Relaxed crystal structures

ErNiBC (P4/nmm), relaxed in r2SCAN:
{"group": "P4/nmm", "origin": 2, "cell": {"a": 3.533, "c": 7.503}, "sites": [["Er", "2c", 0.25, 0.25, 0.3364], ["Ni", "2a", 0.75, 0.25, 0], ["B", "2c", 0.25, 0.25, 0.8537], ["C", "2c", 0.25, 0.25, 0.6548]]}

TbNiBC (P4/nmm), relaxed in r2SCAN:
{"group": "P4/nmm", "origin": 2, "cell": {"a": 3.593, "c": 7.511}, "sites": [["Tb", "2c", 0.25, 0.25, 0.333], ["Ni", "2a", 0.75, 0.25, 0], ["B", "2c", 0.25, 0.25, 0.8572], ["C", "2c", 0.25, 0.25, 0.6585]]}

TbNiSi3 (Cmmm), relaxed in r2SCAN:
{"group": "Cmmm", "cell": {"a": 3.932, "b": 20.934, "c": 3.956}, "sites": [["Tb", "4j", 0, 0.3315, 0.5], ["Ni", "4i", 0, 0.1097, 0], ["Si", "4i", 0, 0.2178, 0], ["Si", "4i", 0, 0.4438, 0], ["Si", "4j", 0, 0.0561, 0.5]]}

LaNiBC (P4/nmm), relaxed in r2SCAN:
{"group": "P4/nmm", "origin": 2, "cell": {"a": 3.81, "c": 7.639}, "sites": [["La", "2c", 0.25, 0.25, 0.3213], ["Ni", "2a", 0.75, 0.25, 0], ["B", "2c", 0.25, 0.25, 0.8679], ["C", "2c", 0.25, 0.25, 0.6737]]}

PrNiBC (P4/nmm), relaxed in r2SCAN:
{"group": "P4/nmm", "origin": 2, "cell": {"a": 3.759, "c": 7.579}, "sites": [["Pr", "2c", 0.25, 0.25, 0.3249], ["Ni", "2a", 0.75, 0.25, 0], ["B", "2c", 0.25, 0.25, 0.8663], ["C", "2c", 0.25, 0.25, 0.6698]]}

GdNiBC (P4/nmm), relaxed in r2SCAN:
{"group": "P4/nmm", "origin": 2, "cell": {"a": 3.616, "c": 7.539}, "sites": [["Gd", "2c", 0.25, 0.25, 0.332], ["Ni", "2a", 0.75, 0.25, 0], ["B", "2c", 0.25, 0.25, 0.8582], ["C", "2c", 0.25, 0.25, 0.6603]]}

ThNiBeC (P4/nmm), relaxed in r2SCAN:
{"group": "P4/nmm", "origin": 2, "cell": {"a": 3.789, "c": 7.921}, "sites": [["Th", "2c", 0.25, 0.25, 0.3289], ["Ni", "2a", 0.75, 0.25, 0], ["Be", "2c", 0.25, 0.25, 0.8604], ["C", "2c", 0.25, 0.25, 0.642]]}

Th5Ni4B5C5 (P4/n), no spin, relaxed in r2SCAN:
{"group": "P4/n", "origin": 2, "cell": {"a": 8.519, "c": 7.244}, "sites": [["Th", "2c", 0.25, 0.25, 0.3172], ["Th", "8g", 0.6523, 0.0529, 0.3107], ["Ni", "8g", 0.4446, 0.1454, -0.0015], ["B", "2c", 0.25, 0.25, 0.8659], ["B", "8g", 0.6484, 0.0423, 0.868], ["C", "2c", 0.25, 0.25, 0.6562], ["C", "8g", 0.6524, 0.0545, 0.6603]]}
